Relaxed structures from a DFT study of these cases:
- H2 adsorbed on amorphous Al2O3 with 7.2 OH per nm², carrying the product of Mo(C6H6)2 → Mo(C6H6)* + C6H6
- the reaction Mo(C6H6)* + H2 → Mo(H2)* + C6H6 (with the co-reactant's H-H bond parted) on amorphous Al2O3 with 7.2 OH per nm², carrying the product of Mo(C6H6)2 → Mo(C6H6)* + C6H6
- the reaction Mo(C6H6)* + H2 → MoH(C6H6·H)* on amorphous Al2O3 with 7.2 OH per nm², carrying the product of Mo(C6H6)2 → Mo(C6H6)* + C6H6
- the reaction Mo(C6H6)* + H2 → MoH(C6H6)* + H* (with that H on an atom that held the fragment) on amorphous Al2O3 with 7.2 OH per nm², carrying the product of Mo(C6H6)2 → Mo(C6H6)* + C6H6

They can include metastable forms and reference structures, such as a clean host or a free molecule. Learned potentials proposed many of the starting structures, and made any amorphous part.

A slab (Al36C6H22MoO61), relaxed in r2SCAN+rVV10 with the first 52 atoms held:
126
Lattice="10.3634 0 0 -0.0736 10.699 0 0 0 30" pbc="T T F"
H 0.559 4.656 6
H 9.607 0.713 6.199
H 5.632 10.403 6.731
O 0.467 5.129 6.829
O 9.748 10.666 6.761
H 9.216 6.821 7.071
O 5.081 10.394 7.52
H 5.85 3.325 7.611
H 1.074 0.032 7.696
O 8.667 6.339 7.703
O 9.895 2.857 7.856
O 7.309 9.059 7.923
O 7.394 1.112 8.008
O 5.21 2.731 8.013
O 2.407 3.369 8.13
Al 9.449 4.684 8.081
Al 1.776 5.05 8.104
O 2.843 6.349 8.106
Al 8.641 10.293 8.097
O 1.708 0.529 8.281
Al 1.059 2.227 8.485
Al 5.694 1.061 8.626
O 7.882 4.029 8.639
O 9.609 8.793 8.656
Al 8.473 2.212 8.85
Al 5.698 9.097 8.78
Al 8.071 7.672 8.858
O 3.776 9.044 9.201
Al 3.864 3.176 9.336
O 0.419 4.942 9.326
O 9.387 0.712 9.424
Al 3.141 7.388 9.432
O 4.031 1.361 9.509
O 6.329 7.542 9.528
Al 2.936 10.63 9.5
O 5.972 10.427 9.972
Al 6.879 4.149 10.114
O 0.801 2.328 10.245
O 5.134 4.168 10.174
Al 10.305 8.272 10.16
O 1.593 7.613 10.329
O 9.011 7.104 10.36
O 7.605 2.534 10.503
O 2.728 4.054 10.619
Al 0.226 0.58 10.739
O 4.096 6.629 10.674
Al 0.954 4.024 10.781
O 1.936 10.629 10.955
O 7.274 5.504 11.122
Al 5.875 6.843 11.183
O 9.971 9.604 11.252
Al 4.009 4.947 11.604
Al 5.895 10.127 11.646
Al 8.889 5.934 11.721
O 10.049 4.538 11.947
Al 8.029 1.824 12.091
Al 1.999 7.269 12.072
O 9.739 1.299 12.216
O 6.371 8.448 12.193
O 4.392 10.552 12.504
O 6.878 0.582 12.579
O 2.472 5.642 12.566
O 5.231 5.979 12.613
O 0.284 7.427 12.654
Al 2.561 10.386 12.678
O 4.524 3.586 12.788
Al 10.107 9.13 12.897
O 2.768 8.521 13.049
O 2.3 1.444 13.313
O 7.7 3.108 13.251
O 8.61 5.927 13.527
O 0.915 10.22 13.508
Al 0.406 1.203 13.714
Al 3.53 2.546 13.779
Al 6.048 3.34 13.814
Al 9.6 4.348 13.824
Al 7.072 8.462 13.872
O 8.816 8.631 13.943
Al 5.362 0.222 14.052
Al 2.234 5.399 14.298
Al 5.148 6.137 14.314
O 0.125 2.862 14.371
Al 9.939 7.013 14.412
O 5.072 1.908 14.491
O 0.529 5.474 14.536
O 2.586 3.709 14.789
O 6.624 9.957 14.765
H 1.652 3.344 14.87
O 6.008 4.71 14.912
O 3.498 6.537 14.872
O 6.465 7.157 14.864
Al 2.861 8.325 14.918
O 3.889 9.99 14.908
O 9.525 0.738 15.018
O 1.015 8.005 15.133
O 8.633 4.163 15.472
Al 7.545 5.665 15.458
Al 9.202 2.43 15.667
Al 8.04 10.59 15.657
O 8.936 6.838 15.921
H 3.906 10.03 15.883
O 7.586 1.564 16.15
H 0.909 8.168 16.079
H 8.674 7.67 16.369
O 3.016 8.581 16.681
H 7.086 1.984 16.871
O 8.362 9.398 16.877
H 1.123 5.614 17.219
O 9.782 2.839 17.311
H 3.157 7.834 17.262
H 5.216 4.128 17.418
H 5.994 6.534 17.381
H 1.742 5.518 17.624
H 8.899 9.607 17.642
Mo 8.19 4.333 17.673
H 10.008 2.213 17.998
C 6.502 5.79 17.992
C 6.023 4.448 18.067
H 8.058 7.155 18.645
C 7.636 6.165 18.765
C 6.608 3.528 18.987
H 6.21 2.523 19.081
C 8.223 5.248 19.686
C 7.676 3.953 19.819
H 9.086 5.54 20.27
H 8.177 3.228 20.451

A slab (Al36C6H22MoO61), relaxed in r2SCAN+rVV10 with the first 52 atoms held:
126
Lattice="10.3634 0 0 -0.0736 10.699 0 0 0 30" pbc="T T F"
H 0.559 4.656 6
H 9.607 0.713 6.199
H 5.632 10.403 6.731
O 0.467 5.129 6.829
O 9.748 10.666 6.761
H 9.216 6.821 7.071
O 5.081 10.394 7.52
H 5.85 3.325 7.611
H 1.074 0.032 7.696
O 8.667 6.339 7.703
O 9.895 2.857 7.856
O 7.309 9.059 7.923
O 7.394 1.112 8.008
O 5.21 2.731 8.013
O 2.407 3.369 8.13
Al 9.449 4.684 8.081
Al 1.776 5.05 8.104
O 2.843 6.349 8.106
Al 8.641 10.293 8.097
O 1.708 0.529 8.281
Al 1.059 2.227 8.485
Al 5.694 1.061 8.626
O 7.882 4.029 8.639
O 9.609 8.793 8.656
Al 8.473 2.212 8.85
Al 5.698 9.097 8.78
Al 8.071 7.672 8.858
O 3.776 9.044 9.201
Al 3.864 3.176 9.336
O 0.419 4.942 9.326
O 9.387 0.712 9.424
Al 3.141 7.388 9.432
O 4.031 1.361 9.509
O 6.329 7.542 9.528
Al 2.936 10.63 9.5
O 5.972 10.427 9.972
Al 6.879 4.149 10.114
O 0.801 2.328 10.245
O 5.134 4.168 10.174
Al 10.305 8.272 10.16
O 1.593 7.613 10.329
O 9.011 7.104 10.36
O 7.605 2.534 10.503
O 2.728 4.054 10.619
Al 0.226 0.58 10.739
O 4.096 6.629 10.674
Al 0.954 4.024 10.781
O 1.936 10.629 10.955
O 7.274 5.504 11.122
Al 5.875 6.843 11.183
O 9.971 9.604 11.252
Al 4.009 4.947 11.604
Al 5.898 10.126 11.645
Al 8.888 5.933 11.721
O 10.05 4.54 11.949
Al 8.028 1.825 12.091
Al 1.998 7.27 12.073
O 9.738 1.3 12.214
O 6.373 8.446 12.193
O 4.39 10.549 12.494
O 6.878 0.583 12.577
O 2.471 5.641 12.564
O 5.232 5.981 12.615
O 0.283 7.432 12.661
Al 2.561 10.385 12.681
O 4.523 3.59 12.788
Al 10.103 9.135 12.9
O 2.77 8.519 13.052
O 2.295 1.449 13.304
O 7.697 3.109 13.251
O 8.613 5.931 13.529
O 0.915 10.221 13.508
Al 0.406 1.203 13.709
Al 3.526 2.548 13.774
Al 6.047 3.341 13.815
Al 9.604 4.351 13.828
Al 7.068 8.462 13.873
Al 5.35 0.228 14.043
O 8.813 8.649 13.955
Al 2.237 5.396 14.296
Al 5.148 6.136 14.316
O 0.122 2.858 14.374
Al 9.948 7.014 14.415
O 5.066 1.912 14.488
O 0.533 5.476 14.536
O 2.585 3.706 14.789
O 6.599 9.955 14.756
H 1.652 3.341 14.875
O 6.012 4.711 14.914
O 3.496 6.533 14.87
O 6.466 7.156 14.868
Al 2.863 8.327 14.923
O 3.856 10.019 14.893
O 9.514 0.728 15
O 1.017 8.015 15.146
O 8.634 4.161 15.472
Al 7.552 5.668 15.458
Al 8.034 10.578 15.636
Al 9.188 2.418 15.656
O 8.942 6.844 15.918
H 3.863 10.082 15.865
O 7.565 1.555 16.121
H 0.864 8.25 16.071
H 8.702 7.685 16.36
O 3.083 8.584 16.671
H 7.058 1.973 16.838
O 8.414 9.423 16.88
O 9.756 2.806 17.307
H 1.262 5.484 17.292
H 3.071 7.844 17.277
H 5.208 4.246 17.435
H 6.087 6.611 17.399
H 1.972 5.385 17.499
H 7.827 9.33 17.632
Mo 8.188 4.317 17.668
H 9.956 2.154 17.979
C 6.573 5.846 18.003
C 6.031 4.527 18.082
H 8.222 7.122 18.644
C 7.731 6.163 18.769
C 6.579 3.578 18.994
H 6.139 2.59 19.081
C 8.28 5.215 19.684
C 7.672 3.948 19.819
H 9.163 5.464 20.257
H 8.143 3.197 20.444

A slab (Al36C6H20MoO61), relaxed in r2SCAN+rVV10 with the first 52 atoms held:
124
Lattice="10.3634 0 0 -0.0736 10.699 0 0 0 30" pbc="T T F"
H 0.559 4.656 6
H 9.607 0.713 6.198
H 5.632 10.403 6.731
O 0.467 5.129 6.828
O 9.748 10.666 6.761
H 9.216 6.821 7.071
O 5.081 10.394 7.52
H 5.85 3.325 7.611
H 1.074 0.032 7.696
O 8.667 6.339 7.703
O 9.895 2.857 7.856
O 7.309 9.059 7.923
O 7.394 1.112 8.008
O 5.21 2.731 8.013
O 2.407 3.369 8.13
Al 9.449 4.684 8.081
Al 1.776 5.05 8.104
O 2.843 6.349 8.106
Al 8.641 10.293 8.097
O 1.708 0.529 8.281
Al 1.059 2.227 8.485
Al 5.694 1.061 8.626
O 7.882 4.029 8.639
O 9.609 8.793 8.656
Al 8.473 2.212 8.85
Al 5.698 9.097 8.78
Al 8.071 7.672 8.858
O 3.776 9.044 9.201
Al 3.864 3.176 9.336
O 0.419 4.942 9.326
O 9.387 0.712 9.424
Al 3.141 7.388 9.432
O 4.031 1.361 9.509
O 6.329 7.542 9.528
Al 2.936 10.63 9.5
O 5.972 10.427 9.972
Al 6.879 4.149 10.114
O 0.801 2.328 10.245
O 5.134 4.168 10.174
Al 10.305 8.272 10.16
O 1.593 7.613 10.329
O 9.011 7.104 10.36
O 7.605 2.534 10.503
O 2.728 4.054 10.619
Al 0.226 0.58 10.739
O 4.096 6.629 10.674
Al 0.954 4.024 10.782
O 1.936 10.629 10.955
O 7.274 5.504 11.122
Al 5.875 6.843 11.183
O 9.971 9.604 11.252
Al 4.009 4.947 11.604
Al 5.895 10.127 11.646
Al 8.889 5.934 11.721
O 10.051 4.54 11.949
Al 8.028 1.824 12.091
Al 1.997 7.27 12.072
O 9.738 1.299 12.216
O 6.369 8.447 12.194
O 4.391 10.55 12.504
O 6.878 0.581 12.579
O 2.472 5.643 12.564
O 5.23 5.98 12.613
O 0.284 7.429 12.657
Al 2.56 10.386 12.678
O 4.523 3.586 12.789
Al 10.105 9.131 12.898
O 2.768 8.521 13.05
O 2.298 1.445 13.312
O 7.697 3.107 13.25
O 8.613 5.93 13.527
O 0.914 10.221 13.508
Al 0.406 1.204 13.713
Al 3.528 2.546 13.779
Al 6.047 3.339 13.815
Al 9.603 4.353 13.829
Al 7.07 8.461 13.873
O 8.815 8.635 13.944
Al 5.36 0.221 14.053
Al 2.233 5.398 14.294
Al 5.146 6.135 14.314
O 0.126 2.864 14.371
Al 9.939 7.015 14.417
O 5.07 1.907 14.491
O 0.532 5.478 14.543
O 2.583 3.709 14.788
O 6.621 9.957 14.765
H 1.648 3.343 14.865
O 6.007 4.709 14.912
O 3.496 6.534 14.874
O 6.462 7.156 14.865
Al 2.86 8.325 14.919
O 3.886 9.989 14.909
O 9.525 0.74 15.017
O 1.014 8.011 15.137
O 8.632 4.165 15.47
Al 7.543 5.666 15.461
Al 9.2 2.432 15.667
Al 8.04 10.59 15.654
O 8.93 6.842 15.921
H 3.902 10.027 15.884
O 7.585 1.564 16.146
H 0.911 8.162 16.085
H 8.668 7.674 16.368
O 3.013 8.572 16.684
H 7.085 1.982 16.868
O 8.359 9.403 16.879
O 9.785 2.844 17.308
H 3.219 7.836 17.259
H 5.218 4.125 17.411
H 5.99 6.532 17.377
H 8.91 9.611 17.634
Mo 8.189 4.336 17.674
H 10.004 2.216 17.996
C 6.498 5.789 17.99
C 6.021 4.446 18.063
H 8.051 7.158 18.644
C 7.63 6.167 18.766
C 6.606 3.527 18.984
H 6.215 2.519 19.071
C 8.216 5.251 19.688
C 7.671 3.954 19.819
H 9.075 5.545 20.276
H 8.172 3.231 20.453

A slab (Al36C6H22MoO61), relaxed in r2SCAN+rVV10 with the first 52 atoms held:
126
Lattice="10.3634 0 0 -0.0736 10.699 0 0 0 30" pbc="T T F"
H 0.559 4.656 6
H 9.607 0.713 6.198
H 5.632 10.403 6.731
O 0.467 5.129 6.828
O 9.748 10.666 6.761
H 9.216 6.821 7.071
O 5.081 10.394 7.52
H 5.85 3.325 7.611
H 1.074 0.032 7.696
O 8.667 6.339 7.703
O 9.895 2.857 7.856
O 7.309 9.059 7.923
O 7.394 1.112 8.008
O 5.21 2.731 8.013
O 2.407 3.369 8.13
Al 9.449 4.684 8.081
Al 1.776 5.05 8.104
O 2.843 6.349 8.106
Al 8.641 10.293 8.097
O 1.708 0.529 8.281
Al 1.059 2.227 8.485
Al 5.694 1.061 8.626
O 7.882 4.029 8.639
O 9.609 8.793 8.656
Al 8.473 2.212 8.85
Al 5.698 9.097 8.78
Al 8.071 7.672 8.858
O 3.776 9.044 9.201
Al 3.864 3.176 9.336
O 0.419 4.942 9.326
O 9.387 0.712 9.424
Al 3.141 7.388 9.432
O 4.031 1.361 9.509
O 6.329 7.542 9.528
Al 2.936 10.63 9.5
O 5.972 10.427 9.972
Al 6.879 4.149 10.114
O 0.801 2.328 10.245
O 5.134 4.168 10.174
Al 10.305 8.272 10.16
O 1.593 7.613 10.329
O 9.011 7.104 10.36
O 7.605 2.534 10.503
O 2.728 4.054 10.619
Al 0.226 0.58 10.739
O 4.096 6.629 10.674
Al 0.954 4.024 10.782
O 1.936 10.629 10.955
O 7.274 5.504 11.122
Al 5.875 6.843 11.183
O 9.971 9.604 11.252
Al 4.009 4.947 11.604
Al 5.898 10.146 11.645
Al 8.883 5.955 11.724
O 10.028 4.549 11.918
Al 8.041 1.842 12.101
Al 1.998 7.254 12.071
O 9.731 1.281 12.2
O 6.372 8.469 12.196
O 4.396 10.555 12.505
O 6.87 0.616 12.573
O 2.454 5.616 12.569
O 5.236 5.966 12.62
O 0.275 7.402 12.647
Al 2.571 10.382 12.673
O 4.486 3.599 12.82
Al 10.115 9.12 12.897
O 2.777 8.507 13.037
O 2.302 1.448 13.336
O 7.714 3.156 13.267
O 8.597 5.904 13.546
O 0.936 10.209 13.475
Al 0.413 1.193 13.697
Al 9.558 4.311 13.744
Al 3.521 2.542 13.836
Al 6.035 3.339 13.786
Al 7.076 8.514 13.874
O 8.824 8.607 13.939
Al 5.373 0.224 14.056
O -0.005 2.84 14.261
Al 2.206 5.365 14.303
Al 5.128 6.137 14.325
Al 9.944 6.994 14.409
O 5.099 1.909 14.476
O 0.499 5.43 14.544
O 6.44 7.194 14.823
O 6.673 10.022 14.781
O 2.664 3.728 14.897
O 6.043 4.7 14.917
O 3.472 6.521 14.85
Al 2.862 8.311 14.907
O 3.914 9.981 14.901
O 9.617 0.653 15.02
O 1.013 7.995 15.117
H 1.948 3.376 15.47
Al 7.512 5.818 15.521
O 8.679 4.215 15.646
Al 8.119 10.593 15.706
Al 9.429 2.339 15.762
O 8.972 6.841 15.946
H 3.919 10 15.878
H 0.879 8.227 16.046
H 9.354 4.58 16.249
O 7.869 1.564 16.369
H 8.76 7.699 16.395
O 3.034 8.562 16.66
H 7.103 2.055 16.806
O 8.471 9.326 16.847
H 3.677 2.383 16.896
O 0.323 2.776 16.881
H 6.974 5.849 17.14
Mo 6.105 4.21 17.23
H 3.242 7.825 17.234
C 4.32 2.906 17.595
H 3.187 4.772 17.551
H 0.401 2.515 17.798
H 8.156 9.359 17.751
H 5.63 1.199 17.874
C 4.044 4.253 17.967
C 5.453 2.242 18.126
C 4.888 4.905 18.914
C 6.332 2.929 19.026
H 4.715 5.948 19.152
H 7.223 2.435 19.396
C 6.025 4.245 19.452
H 6.695 4.769 20.121
